Relaxed structures from a DFT study of interstitial H near the interface of Si4O5N2 on Si(001)

They can include metastable forms and reference structures, such as a clean host or a free molecule. Learned potentials proposed many of the starting structures, and made any amorphous part.

A periodic cell (H7N22O54Si154, charge -1), relaxed in r2SCAN:
237
Lattice="11.5491 0 0 0 11.5491 0 -0.5436 -0.5228 28.8671" pbc="T T T"
O 10.931 7.324 0.149
O 0.581 11.106 0.118
O 3.384 11.273 0.323
Si 10.518 11.407 0.356
Si 9.378 3.848 0.484
O 5.145 6.024 0.588
Si 2.161 3.547 0.657
Si 4.577 7.539 0.658
Si 5.016 11.24 0.651
Si 5.164 3.269 0.83
Si 9.493 7.467 1.013
Si 2.28 7.578 1.036
Si 1.917 11.277 1.082
Si 10.066 1.842 1.463
O 5.577 8.066 1.833
Si 9.599 9.635 1.927
Si 5.466 5.224 2.03
Si 1.785 5.512 2.03
Si 5.416 1.46 2.171
Si 1.808 1.776 2.192
Si 9.388 5.491 2.198
Si 5.579 9.65 2.306
Si 1.851 9.406 2.414
H 8.527 1.672 2.484
Si 11.373 1.831 3.392
Si 7.391 5.595 3.399
Si 11.391 5.553 3.423
Si 7.658 9.668 3.39
Si 7.306 1.749 3.532
Si 3.643 5.542 3.506
Si 11.347 9.456 3.516
Si 3.632 1.683 3.627
Si 3.723 9.546 3.759
Si 7.504 7.607 4.696
Si 7.409 3.707 4.828
Si 11.345 3.682 4.837
Si 11.345 7.492 4.81
Si 11.324 11.439 4.798
Si 3.661 3.659 4.91
Si 3.698 7.491 4.886
Si 7.503 11.433 4.908
Si 3.619 11.424 5.073
Si 9.398 7.522 6.143
Si 1.705 3.67 6.231
Si 9.388 3.69 6.168
Si 1.724 7.522 6.19
Si 5.638 7.54 6.196
Si 9.443 11.425 6.21
Si 5.571 3.697 6.272
Si 1.635 11.413 6.263
Si 5.602 11.377 6.291
Si 9.398 5.618 7.547
Si 1.684 9.457 7.548
Si 9.414 9.464 7.525
Si 1.7 1.769 7.612
Si 5.598 1.758 7.609
Si 9.432 1.783 7.576
Si 1.716 5.615 7.581
Si 5.595 5.636 7.597
Si 5.572 9.441 7.603
Si 3.651 1.744 8.932
Si 11.329 5.624 8.934
Si 3.605 9.467 8.909
Si 7.51 9.47 8.932
Si 11.329 9.472 8.915
Si 7.514 1.751 8.952
Si 11.342 1.77 8.964
Si 3.651 5.64 8.95
Si 7.508 5.619 8.959
Si 3.632 -0.178 10.296
Si 7.5 -0.17 10.329
Si 11.352 -0.17 10.32
Si -0.195 3.687 10.302
Si 3.659 3.67 10.273
Si 7.502 3.672 10.286
Si 3.611 7.584 10.299
Si 7.505 7.566 10.298
Si 11.349 7.577 10.287
Si 9.417 3.636 11.626
Si 1.748 3.651 11.648
Si 5.576 3.677 11.636
Si 5.555 7.647 11.624
Si 9.437 7.594 11.643
Si 1.739 -0.178 11.698
Si 5.541 -0.169 11.67
Si 9.434 -0.163 11.69
Si 1.708 7.552 11.687
Si 9.46 5.603 12.855
Si 5.517 5.684 12.861
Si 5.542 1.751 13.024
Si 1.73 5.576 12.983
Si 1.725 1.748 13.07
Si 9.423 1.752 13.064
Si 1.777 9.459 13.097
Si 5.593 9.515 13.12
Si 9.426 9.486 13.084
Si 7.495 5.766 14.055
Si -0.237 5.426 14.266
Si 3.675 5.665 14.322
Si 7.46 1.719 14.39
Si 3.655 1.806 14.446
Si -0.176 9.415 14.411
Si -0.205 1.702 14.452
Si 3.692 9.453 14.538
Si 7.534 9.617 14.524
Si 7.311 3.852 15.3
Si -0.143 7.357 15.535
Si 7.51 7.543 15.602
Si -0.202 -0.244 15.819
Si 3.722 -0.106 15.826
Si -0.282 3.604 15.85
Si 3.594 3.8 15.758
Si 3.717 7.468 15.884
Si 7.607 -0.021 16.064
Si 9.052 3.854 16.759
Si 5.605 4.439 16.812
Si 9.471 7.081 16.782
Si 1.668 6.873 16.933
Si 1.733 0.17 17.031
H 1.712 1.669 17.049
Si 5.763 6.791 16.961
Si 1.687 4.367 17.073
Si 5.569 -0.048 17.319
N 9.271 5.425 17.421
Si 9.668 -0.047 17.481
O 8.291 2.756 17.796
O 1.355 7.843 18.234
O 5.353 10.104 18.222
N 5.642 1.336 18.443
O 6.024 3.948 18.363
N 9.766 7.629 18.424
O 10.235 1.113 18.533
O 6.268 6.966 18.521
O 9.463 10.232 18.475
Si 6.888 2.596 18.618
O 1.975 3.705 18.559
Si 9.694 6 18.953
Si 1.836 -0.06 19.364
Si 9.379 8.931 19.431
O 11.128 5.433 19.458
N 3.55 -0.111 19.63
O 3.403 8.66 19.573
Si 4.418 9.932 19.563
Si 1.794 8.369 19.691
Si 4.533 1.311 19.805
Si 7.129 7.053 19.895
Si 10.859 1.321 20.034
N 1.039 1.482 19.958
Si 1.919 3.031 20.036
N 7.79 8.657 20.02
O 7.39 2.321 20.123
N 8.479 5.917 20.13
N 1.173 9.985 20.055
N 3.482 2.521 20.579
O 1.348 7.094 20.682
O 7.55 -0.305 20.803
Si 0.438 5.692 20.818
O 10.362 9.027 20.775
O 5.403 9.696 20.823
O 10.593 -0.004 20.915
O 10.132 2.509 20.874
H 6.139 6.824 20.948
O 1.321 4.287 20.98
Si 7.009 9.74 21.073
Si 7.043 1.179 21.244
Si -0.11 10.197 21.186
N 5.363 1.148 21.357
Si 9.01 5.644 21.738
N 10.745 5.857 22.027
H 2.888 0.538 22.102
Si 3.879 1.616 22.086
O 8.611 4.155 22.229
Si 9.251 2.676 22.252
O 8.004 1.645 22.459
O 8.103 6.703 22.56
O 7.319 9.279 22.607
O 0.554 10.389 22.663
Si 7.238 7.826 23.325
O 5.653 7.433 23.373
O 10.204 2.461 23.526
O 3.968 2.057 23.653
H 1.269 4.722 23.732
Si 10.976 6.161 23.713
O 10.838 7.75 24.04
Si 1.036 10.911 24.152
N 0.89 5.478 24.288
O 3.253 8.114 24.332
O 2.549 -0.06 24.365
H 7.087 4.39 24.356
O 9.657 5.55 24.458
O 0.098 0.59 24.604
Si 4.726 7.526 24.699
Si 3.606 1.05 24.927
Si 10.526 1.701 24.914
N 7.849 7.767 24.92
N 0.903 9.506 25.109
N 7.123 4.968 25.183
Si 8.397 6.106 25.324
Si 10.927 8.776 25.3
O 9.806 9.938 25.289
O 4.938 0.282 25.432
O 4.618 6.042 25.387
Si 2.225 8.537 25.538
O 9.244 0.948 25.561
N 5.396 8.634 25.829
O 11.059 2.83 25.922
Si 1.379 5.583 25.946
Si 7.077 8.85 26.04
N 7.304 10.571 26.002
O 3.042 1.967 26.132
Si 5.748 5.157 26.189
O 1.839 7.11 26.203
Si 8.946 11.019 26.16
O 2.491 4.488 26.38
O 2.988 9.419 26.643
Si 5.968 -0.069 26.66
O 10.881 7.965 26.692
N 5.105 3.687 26.812
N 8.884 6.207 26.938
Si 3.406 3.304 27.021
N 0.027 5.315 26.968
Si 4.473 9.121 27.184
O 6.517 1.316 27.295
Si -0.39 3.679 27.293
O 6.313 6.053 27.431
Si 10.475 6.558 27.411
O 7.461 8.408 27.559
O 9.362 10.93 27.718
N 5.151 10.545 27.89
Si 6.079 2.751 27.953
Si 7.645 6.823 27.96
O 9.809 3.745 28.127
O 0.675 2.89 28.199
O 4.367 7.902 28.224
O 7.42 3.439 28.521
H 1.221 7.322 28.549
N 3.162 2.988 28.724

A periodic cell (H7N22O54Si154, net moment 1 μB), relaxed in r2SCAN:
237
Lattice="11.5491 0 0 0 11.5491 0 -0.5436 -0.5228 28.8671" pbc="T T T"
O 10.926 7.315 0.145
O 0.549 11.155 0.145
O 3.369 11.274 0.318
Si 10.476 11.372 0.369
Si 9.359 3.869 0.489
O 5.146 6.017 0.585
Si 4.58 7.534 0.65
Si 5.003 11.227 0.634
Si 2.166 3.557 0.656
Si 5.158 3.272 0.82
Si 9.485 7.461 0.996
Si 2.281 7.579 1.02
Si 1.907 11.284 1.085
Si 9.992 1.822 1.508
O 5.57 8.058 1.836
Si 9.59 9.612 1.933
Si 5.462 5.224 2.029
Si 1.792 5.519 2.03
Si 5.399 1.454 2.154
Si 1.824 1.782 2.197
Si 9.39 5.503 2.205
Si 5.567 9.645 2.297
H 8.505 1.646 2.446
Si 1.846 9.403 2.402
Si 11.381 1.834 3.404
Si 7.389 5.597 3.397
Si 11.398 5.554 3.425
Si 7.645 9.661 3.386
Si 7.281 1.739 3.523
Si 3.646 5.549 3.51
Si 11.348 9.448 3.51
Si 3.634 1.698 3.641
Si 3.715 9.547 3.752
Si 7.503 7.605 4.697
Si 7.427 3.708 4.819
Si 11.352 3.69 4.845
Si 11.348 7.491 4.811
Si 11.333 11.431 4.788
Si 3.665 3.672 4.917
Si 3.698 7.496 4.885
Si 7.514 11.427 4.902
Si 3.617 11.425 5.067
Si 9.4 7.523 6.14
Si 1.712 3.673 6.238
Si 9.395 3.691 6.173
Si 1.725 7.524 6.19
Si 5.638 7.543 6.192
Si 9.452 11.433 6.21
Si 5.58 3.69 6.269
Si 1.637 11.418 6.262
Si 5.603 11.386 6.285
Si 9.404 5.621 7.548
Si 1.685 9.459 7.546
Si 9.423 9.466 7.521
Si 1.703 1.77 7.615
Si 5.602 1.758 7.614
Si 9.435 1.785 7.583
Si 1.721 5.619 7.583
Si 5.61 5.636 7.59
Si 5.579 9.445 7.594
Si 3.654 1.745 8.934
Si 3.662 5.636 8.942
Si 11.335 5.625 8.937
Si 3.612 9.473 8.899
Si 7.518 9.476 8.925
Si 11.335 9.472 8.915
Si 7.517 1.752 8.956
Si 11.348 1.771 8.967
Si 7.515 5.621 8.959
Si -0.193 -0.17 10.32
Si 3.638 -0.178 10.294
Si 7.506 -0.17 10.329
Si -0.191 3.688 10.303
Si 3.664 3.671 10.272
Si 7.506 3.674 10.287
Si -0.194 7.578 10.287
Si 3.624 7.586 10.287
Si 7.514 7.571 10.294
Si 9.421 3.637 11.626
Si 1.753 3.652 11.647
Si 5.58 3.679 11.637
Si 9.444 7.597 11.642
Si 5.563 7.651 11.62
Si 1.744 -0.178 11.698
Si 5.546 -0.168 11.67
Si 9.439 -0.163 11.691
Si 1.718 7.552 11.681
Si 9.465 5.605 12.853
Si 5.521 5.688 12.857
Si 5.548 1.752 13.023
Si 1.736 5.577 12.979
Si 1.73 1.749 13.069
Si 9.428 1.753 13.064
Si 1.785 9.458 13.094
Si 5.599 9.516 13.119
Si 9.432 9.488 13.084
Si 7.5 5.769 14.052
Si -0.232 5.427 14.262
Si 3.68 5.666 14.318
Si -0.199 1.702 14.45
Si 7.465 1.719 14.388
Si 3.66 1.806 14.443
Si -0.169 9.414 14.408
Si 3.698 9.454 14.537
Si 7.54 9.62 14.522
Si 7.315 3.852 15.294
Si -0.139 7.357 15.532
Si 7.515 7.544 15.599
Si -0.195 -0.244 15.817
Si 3.726 -0.106 15.824
Si -0.278 3.604 15.847
Si 3.599 3.801 15.754
Si 3.721 7.467 15.881
Si 7.611 -0.02 16.063
Si 9.056 3.854 16.755
Si 5.61 4.439 16.809
Si 9.475 7.081 16.779
Si 1.671 6.873 16.932
Si 1.738 0.171 17.03
H 1.718 1.669 17.04
Si 5.767 6.792 16.957
Si 1.691 4.366 17.07
Si 5.573 -0.048 17.318
N 9.274 5.425 17.414
Si 9.672 -0.047 17.48
O 8.294 2.754 17.787
O 1.358 7.842 18.23
O 5.355 10.103 18.215
N 5.645 1.336 18.438
O 6.03 3.948 18.356
N 9.768 7.628 18.419
O 10.239 1.112 18.53
O 6.27 6.967 18.515
O 9.464 10.229 18.468
Si 6.893 2.594 18.615
O 1.979 3.703 18.554
Si 9.695 5.999 18.948
Si 1.839 -0.06 19.363
Si 9.38 8.929 19.427
O 11.129 5.432 19.452
N 3.554 -0.112 19.624
O 3.406 8.658 19.566
Si 4.42 9.93 19.558
Si 1.797 8.368 19.688
Si 4.536 1.31 19.802
Si 7.13 7.052 19.891
Si 10.863 1.319 20.034
N 1.042 1.481 19.954
Si 1.921 3.03 20.033
N 7.792 8.655 20.016
O 7.396 2.317 20.119
N 8.479 5.914 20.124
N 1.176 9.984 20.051
N 3.484 2.52 20.575
O 1.349 7.093 20.677
O 7.553 -0.308 20.801
Si 0.441 5.69 20.811
O 10.364 9.023 20.769
O 5.405 9.695 20.818
O 10.597 -0.007 20.912
O 10.137 2.505 20.877
H 6.14 6.822 20.943
O 1.323 4.287 20.974
Si 7.011 9.738 21.069
Si 7.046 1.177 21.241
Si -0.108 10.193 21.18
N 5.365 1.148 21.354
Si 9.01 5.638 21.73
N 10.745 5.854 22.021
H 2.891 0.535 22.098
Si 3.88 1.615 22.082
O 8.613 4.151 22.226
Si 9.252 2.672 22.251
O 8.005 1.641 22.458
O 8.104 6.695 22.558
O 7.318 9.274 22.603
O 0.553 10.378 22.661
Si 7.236 7.819 23.316
O 5.651 7.424 23.367
O 10.199 2.459 23.534
O 3.963 2.054 23.651
H 1.279 4.731 23.721
Si 10.972 6.156 23.705
O 10.829 7.744 24.04
Si 1.033 10.9 24.147
H 7.083 4.383 24.347
N 0.883 5.471 24.287
O 3.247 8.104 24.329
O 2.545 -0.069 24.365
O 9.659 5.541 24.458
O 0.092 0.577 24.601
Si 4.721 7.518 24.689
Si 3.6 1.045 24.919
Si 10.525 1.691 24.912
N 7.845 7.758 24.915
N 0.898 9.498 25.11
N 7.121 4.958 25.177
Si 8.394 6.098 25.314
Si 10.923 8.768 25.298
O 9.802 9.929 25.306
O 4.935 0.283 25.43
O 4.612 6.035 25.382
Si 2.218 8.525 25.535
O 9.245 0.943 25.573
N 5.393 8.627 25.82
O -0.484 2.811 25.932
Si 1.372 5.574 25.942
Si 7.073 8.843 26.029
N 7.298 10.566 25.999
O 3.038 1.957 26.132
Si 5.744 5.151 26.177
O 1.833 7.099 26.205
Si 8.938 11.014 26.163
O 2.482 4.479 26.382
O 2.982 9.403 26.646
Si 5.964 -0.073 26.652
O 10.878 7.955 26.692
N 5.101 3.68 26.806
N 8.879 6.193 26.933
Si 3.403 3.296 27.009
N 0.022 5.3 26.973
Si 4.471 9.112 27.172
O 6.516 1.307 27.302
Si -0.395 3.666 27.294
O 6.306 6.041 27.427
Si 10.47 6.548 27.404
O 7.456 8.401 27.552
O 9.334 10.931 27.733
Si 6.068 2.744 27.942
Si 7.637 6.816 27.945
N 5.142 10.54 27.883
O 9.803 3.714 28.136
O 0.645 2.873 28.233
O 4.378 7.9 28.224
O 7.399 3.432 28.545
H 1.217 7.317 28.534
N 3.156 2.989 28.718

A periodic cell (H7N22O54Si154, charge -1), relaxed in r2SCAN:
237
Lattice="11.5491 0 0 0 11.5491 0 -0.5436 -0.5228 28.8671" pbc="T T T"
O 10.913 7.311 0.161
O 0.393 11.34 0.29
O 3.282 11.301 0.307
Si 10.297 11.43 0.502
Si 9.288 3.849 0.587
O 5.108 6.031 0.582
Si 4.547 7.546 0.649
Si 4.923 11.257 0.625
Si 2.184 3.563 0.669
Si 5.187 3.292 0.84
Si 9.473 7.433 1.026
Si 2.254 7.594 1.032
Si 1.834 11.348 1.122
Si 9.553 1.777 1.814
O 5.553 8.088 1.809
Si 5.444 5.259 2.038
Si 1.774 5.53 2.041
Si 9.543 9.579 1.959
Si 5.454 1.449 2.128
Si 1.825 1.823 2.24
Si 9.355 5.504 2.262
Si 5.532 9.67 2.287
Si 1.805 9.429 2.394
Si 7.553 1.671 3.225
Si 11.338 1.859 3.418
Si 11.385 5.561 3.445
Si 7.344 5.676 3.389
Si 7.613 9.65 3.398
Si 3.633 5.55 3.518
Si 11.322 9.458 3.524
Si 3.684 1.735 3.639
H 9.143 3.69 3.585
Si 3.686 9.565 3.743
Si 7.783 3.66 4.529
Si 7.477 7.625 4.715
Si 7.562 -0.07 4.817
Si 11.351 7.501 4.821
Si 11.36 11.451 4.79
Si 3.755 3.687 4.943
Si 11.389 3.7 4.877
Si 3.696 7.511 4.879
Si 3.639 11.45 5.054
Si 5.782 3.679 6.124
Si 9.399 7.528 6.143
Si 5.651 -0.11 6.234
Si 9.465 -0.096 6.192
Si 1.776 3.685 6.224
Si 9.456 3.702 6.22
Si 1.733 7.537 6.194
Si 5.633 7.557 6.203
Si 1.665 -0.11 6.259
Si 5.654 5.594 7.527
Si 1.708 9.479 7.542
Si 9.437 9.484 7.507
Si 1.734 1.79 7.614
Si 5.632 1.814 7.563
Si 9.458 1.79 7.598
Si 1.754 5.626 7.579
Si 9.425 5.636 7.568
Si 5.607 9.49 7.559
Si 3.697 1.76 8.911
Si 7.524 1.762 8.943
Si 3.714 5.639 8.907
Si 7.523 5.637 8.949
Si 11.366 5.642 8.934
Si 3.644 9.502 8.883
Si 7.533 9.495 8.913
Si 11.353 9.49 8.905
Si 11.376 1.776 8.967
Si -0.168 -0.16 10.32
Si 3.66 -0.155 10.286
Si 7.519 -0.153 10.322
Si -0.172 3.7 10.296
Si 3.687 3.683 10.255
Si 7.52 3.687 10.275
Si -0.167 7.595 10.28
Si 3.661 7.597 10.256
Si 7.528 7.587 10.282
Si 1.775 3.665 11.636
Si 5.597 3.692 11.63
Si 9.436 3.65 11.617
Si 9.462 7.612 11.629
Si 5.581 7.668 11.614
Si 1.768 -0.167 11.695
Si 5.562 -0.156 11.668
Si 9.455 -0.149 11.683
Si 1.752 7.57 11.662
Si 9.48 5.619 12.844
Si 5.536 5.702 12.851
Si 5.561 1.765 13.02
Si 1.755 5.593 12.965
Si 1.746 1.763 13.063
Si 9.442 1.767 13.057
Si 1.807 9.469 13.089
Si 5.613 9.529 13.118
Si 9.449 9.501 13.077
Si 7.515 5.78 14.046
Si -0.215 5.445 14.252
Si 3.693 5.68 14.315
Si -0.186 1.716 14.444
Si 7.479 1.732 14.385
Si 3.673 1.819 14.442
Si -0.153 9.427 14.404
Si 3.713 9.465 14.538
Si 7.556 9.63 14.519
Si 7.327 3.865 15.293
Si -0.127 7.37 15.533
Si 7.528 7.554 15.596
Si -0.188 -0.23 15.816
Si 3.733 -0.093 15.825
Si -0.266 3.619 15.84
Si 3.609 3.814 15.755
Si 3.731 7.479 15.882
Si 7.618 -0.009 16.063
Si 9.065 3.865 16.755
Si 5.621 4.45 16.807
Si 9.485 7.09 16.781
Si 1.681 6.885 16.935
Si 1.743 0.18 17.033
Si 5.778 6.803 16.953
H 1.726 1.679 17.056
Si 1.699 4.377 17.072
Si 5.577 -0.036 17.319
N 9.283 5.434 17.42
Si 9.677 -0.034 17.483
O 8.302 2.768 17.793
O 1.362 7.848 18.24
O 5.358 10.115 18.222
N 5.648 1.348 18.444
O 6.038 3.959 18.358
N 9.769 7.639 18.424
O 10.238 1.125 18.54
O 6.279 6.979 18.514
O 9.469 10.241 18.473
Si 6.898 2.604 18.617
O 1.978 3.715 18.561
Si 9.695 6.011 18.954
Si 1.838 -0.051 19.368
Si 9.381 8.941 19.43
O 11.127 5.444 19.467
N 3.554 -0.101 19.628
O 3.407 8.67 19.575
Si 4.421 9.942 19.563
Si 1.797 8.377 19.697
Si 4.536 1.323 19.805
Si 7.131 7.063 19.893
Si 10.861 1.328 20.044
N 1.039 1.49 19.963
Si 1.918 3.042 20.039
N 7.792 8.667 20.022
O 7.401 2.321 20.122
N 8.478 5.924 20.13
N 1.177 9.993 20.064
N 3.479 2.528 20.582
O 1.347 7.104 20.69
O 7.552 -0.301 20.816
Si 0.435 5.702 20.828
O 10.363 9.03 20.774
O 5.404 9.706 20.824
O 10.592 -0.002 20.915
O 10.141 2.507 20.902
H 6.136 6.834 20.94
O 1.318 4.296 20.984
Si 7.009 9.744 21.08
Si 7.044 1.186 21.247
Si -0.112 10.201 21.19
N 5.364 1.162 21.358
Si 9.003 5.649 21.739
N 10.738 5.869 22.036
H 2.897 0.525 22.097
Si 3.874 1.616 22.087
O 8.612 4.158 22.23
Si 9.249 2.678 22.272
O 7.997 1.651 22.466
O 8.087 6.701 22.56
O 7.31 9.274 22.613
O 0.532 10.391 22.676
Si 7.22 7.82 23.33
O 5.632 7.431 23.37
O 10.175 2.459 23.568
O 3.94 2.058 23.655
Si 10.948 6.167 23.727
H 1.217 4.707 23.757
O 10.791 7.755 24.063
Si 1 10.905 24.172
H 7.063 4.387 24.347
N 0.85 5.468 24.313
O 3.218 8.092 24.331
O 2.507 -0.052 24.374
O 9.63 5.544 24.461
O 0.049 0.571 24.637
Si 4.698 7.516 24.693
Si 3.575 1.052 24.928
N 7.825 7.756 24.929
Si 10.477 1.683 24.953
N 0.867 9.492 25.12
N 7.098 4.961 25.178
Si 8.373 6.093 25.333
Si 10.893 8.765 25.338
O 4.909 0.281 25.422
O 4.593 6.033 25.378
O 9.778 9.929 25.413
Si 2.187 8.51 25.537
O 9.195 0.931 25.595
N 5.366 8.627 25.821
O 10.986 2.801 25.988
Si 1.339 5.557 25.973
Si 7.046 8.838 26.046
N 7.261 10.561 26.024
O 3.021 1.963 26.142
Si 5.723 5.152 26.182
O 1.799 7.087 26.211
Si 8.891 11.023 26.241
O 2.469 4.478 26.395
O 2.949 9.402 26.634
Si 5.921 -0.074 26.662
O 10.87 7.924 26.71
N 5.087 3.68 26.802
Si 3.393 3.298 27.03
N -0.005 5.267 27.011
N 8.861 6.168 26.951
Si 4.436 9.111 27.172
O 6.476 1.306 27.305
Si -0.407 3.63 27.365
O 6.288 6.047 27.424
Si 10.45 6.525 27.432
O 7.441 8.39 27.56
O 9.23 11.007 27.825
Si 6.07 2.761 27.943
N 5.085 10.544 27.88
Si 7.622 6.805 27.971
O 0.718 2.844 28.204
O 4.335 7.887 28.201
O 9.879 3.615 28.334
O 7.43 3.451 28.472
H 1.197 7.317 28.541
N 3.179 2.994 28.739

A periodic cell (H7N22O54Si154, charge -1), relaxed in r2SCAN:
237
Lattice="11.5491 0 0 0 11.5491 0 -0.5436 -0.5228 28.8671" pbc="T T T"
O 10.9 7.202 0.189
O 3.307 11.33 0.319
O 0.407 11.365 0.297
Si 9.307 3.842 0.439
Si 10.305 11.458 0.53
O 5.129 6.03 0.586
Si 4.947 11.261 0.633
Si 2.171 3.583 0.694
Si 4.565 7.545 0.653
Si 5.157 3.281 0.824
Si 2.27 7.604 1.021
Si 9.462 7.345 1.082
Si 1.85 11.366 1.121
Si 9.587 1.849 1.823
O 5.546 8.078 1.838
Si 9.563 9.553 1.918
Si 5.465 5.241 2.031
Si 5.492 1.462 2.14
Si 1.809 5.553 2.053
Si 1.85 1.829 2.253
Si 9.401 5.297 2.3
Si 5.546 9.669 2.288
Si 1.818 9.439 2.383
H 9.393 3.779 3.037
Si 7.601 1.734 3.252
Si 11.366 1.855 3.419
Si 7.374 5.633 3.394
Si 11.436 5.593 3.438
Si 7.642 9.656 3.369
Si 3.665 5.567 3.512
Si 11.328 9.464 3.501
Si 3.71 1.73 3.639
Si 3.696 9.574 3.738
Si 7.506 3.665 4.696
Si 7.497 7.624 4.683
Si 7.581 -0.064 4.796
Si 11.389 3.714 4.842
Si 11.371 7.519 4.809
Si 11.377 11.447 4.779
Si 3.708 3.694 4.923
Si 3.71 7.521 4.876
Si 3.648 11.451 5.058
Si 9.417 3.711 6.13
Si 9.41 7.539 6.118
Si 9.477 -0.1 6.175
Si 1.745 3.686 6.23
Si 5.666 3.682 6.201
Si 1.744 7.544 6.189
Si 5.655 7.568 6.18
Si 5.668 11.43 6.218
Si 1.671 11.434 6.257
Si 9.457 1.806 7.549
Si 5.653 5.633 7.543
Si 9.422 5.632 7.522
Si 1.72 9.479 7.542
Si 9.446 9.485 7.495
Si 1.732 1.786 7.609
Si 5.631 1.778 7.583
Si 1.752 5.632 7.573
Si 5.622 9.489 7.553
Si 3.688 1.757 8.916
Si 7.543 1.766 8.931
Si 11.365 1.785 8.945
Si 3.704 5.642 8.91
Si 7.539 5.638 8.938
Si 11.355 5.638 8.914
Si 3.657 9.502 8.876
Si 7.546 9.497 8.905
Si 11.357 9.49 8.895
Si -0.173 -0.155 10.302
Si 3.666 -0.16 10.284
Si 7.53 -0.151 10.312
Si -0.173 3.701 10.284
Si 3.69 3.684 10.254
Si 7.526 3.688 10.266
Si -0.173 7.591 10.265
Si 3.664 7.601 10.255
Si 7.536 7.588 10.273
Si 9.44 3.65 11.61
Si 1.774 3.664 11.627
Si 5.603 3.691 11.622
Si 9.466 7.612 11.625
Si 5.589 7.664 11.607
Si 1.765 -0.165 11.681
Si 5.572 -0.154 11.659
Si 9.46 -0.149 11.678
Si 1.748 7.566 11.65
Si 9.483 5.618 12.838
Si 5.542 5.699 12.845
Si 5.568 1.764 13.013
Si 1.756 5.591 12.958
Si 1.748 1.762 13.054
Si 9.445 1.767 13.051
Si 1.803 9.469 13.076
Si 5.62 9.529 13.108
Si 9.451 9.5 13.072
Si 7.519 5.777 14.042
Si -0.213 5.441 14.247
Si 3.696 5.676 14.305
Si -0.183 1.714 14.438
Si 7.483 1.729 14.381
Si 3.677 1.817 14.432
Si -0.151 9.424 14.4
Si 3.715 9.464 14.523
Si 7.559 9.628 14.515
Si 7.33 3.861 15.288
Si -0.126 7.366 15.527
Si 7.531 7.551 15.591
Si 3.612 3.81 15.746
Si -0.187 -0.231 15.812
Si 3.737 -0.096 15.815
Si -0.264 3.615 15.836
Si 3.735 7.477 15.869
Si 7.621 -0.011 16.06
Si 9.066 3.858 16.753
Si 5.623 4.448 16.801
Si 9.487 7.082 16.776
Si 5.78 6.802 16.947
Si 1.686 6.876 16.923
Si 1.748 0.182 17.023
H 1.732 1.681 17.04
Si 1.703 4.37 17.067
Si 5.578 -0.039 17.315
N 9.284 5.427 17.417
Si 9.678 -0.04 17.483
O 8.303 2.76 17.789
O 1.372 7.835 18.228
O 5.359 10.112 18.214
N 5.647 1.344 18.439
O 6.039 3.956 18.351
N 9.769 7.631 18.417
O 6.278 6.978 18.508
O 9.469 10.231 18.464
O 10.235 1.108 18.552
Si 6.898 2.6 18.614
O 1.98 3.712 18.557
Si 9.693 6.005 18.953
Si 1.84 -0.055 19.356
Si 9.381 8.932 19.424
O 11.122 5.439 19.469
N 3.555 -0.106 19.62
O 3.414 8.663 19.567
Si 4.424 9.937 19.557
Si 1.804 8.368 19.684
Si 4.535 1.319 19.802
Si 7.128 7.062 19.89
N 1.041 1.484 19.956
Si 1.916 3.038 20.035
N 7.793 8.665 20.017
N 1.178 9.985 20.035
Si 10.864 1.313 20.054
O 7.396 2.321 20.119
N 8.474 5.924 20.127
N 3.477 2.522 20.58
O 1.348 7.1 20.68
O 7.555 -0.301 20.81
Si 0.432 5.701 20.829
O 10.368 9.017 20.762
O 5.408 9.705 20.818
O 10.617 -0.014 20.938
O 10.139 2.493 20.905
H 6.13 6.835 20.935
O 1.312 4.292 20.979
Si 7.013 9.744 21.077
Si 7.042 1.184 21.245
Si -0.095 10.175 21.18
N 5.361 1.155 21.354
Si 8.999 5.652 21.738
N 10.733 5.878 22.036
H 2.892 0.516 22.089
Si 3.87 1.606 22.084
O 8.61 4.157 22.219
Si 9.244 2.677 22.273
O 7.991 1.651 22.466
O 8.082 6.705 22.555
O 7.316 9.278 22.61
O 0.581 10.306 22.654
Si 7.224 7.826 23.334
O 5.634 7.443 23.374
O 10.167 2.47 23.57
O 3.934 2.041 23.654
Si 10.938 6.168 23.732
H 1.167 4.67 23.765
O 10.785 7.747 24.1
Si 1.02 10.855 24.146
N 0.846 5.468 24.298
O 3.224 8.105 24.343
O 2.519 -0.086 24.371
H 7.058 4.385 24.351
O 0.041 0.521 24.527
O 9.617 5.536 24.456
Si 4.706 7.53 24.7
Si 3.577 1.029 24.926
Si 10.53 1.661 24.922
N 7.831 7.76 24.93
N 0.874 9.476 25.14
N 7.087 4.966 25.176
Si 8.367 6.093 25.338
O 4.919 0.27 25.417
O 4.585 6.046 25.382
Si 10.9 8.752 25.381
O 9.792 9.921 25.458
O 9.259 0.941 25.622
Si 2.194 8.497 25.557
N 5.38 8.641 25.826
O -0.361 2.744 25.913
Si 1.326 5.544 25.96
N 7.284 10.571 26.033
O 3.019 1.936 26.142
Si 7.064 8.844 26.056
Si 5.714 5.16 26.182
O 1.802 7.067 26.212
Si 8.915 11.036 26.268
O 2.443 4.45 26.375
Si 5.936 -0.07 26.66
O 2.955 9.377 26.665
N 5.062 3.686 26.787
O 10.881 7.908 26.755
Si 3.376 3.286 27.016
N -0.021 5.242 26.989
N 8.854 6.17 26.954
Si 4.455 9.115 27.182
O 6.481 1.321 27.29
Si -0.404 3.589 27.292
O 6.283 6.055 27.417
Si 10.443 6.495 27.45
O 7.45 8.388 27.57
Si 6.036 2.764 27.926
N 5.098 10.554 27.883
O 9.232 11.033 27.852
O 9.732 3.463 28.009
Si 7.621 6.799 27.989
O 4.38 7.897 28.22
O 0.622 2.868 28.298
O 7.35 3.501 28.487
H 1.189 7.309 28.536
N 3.145 2.994 28.726
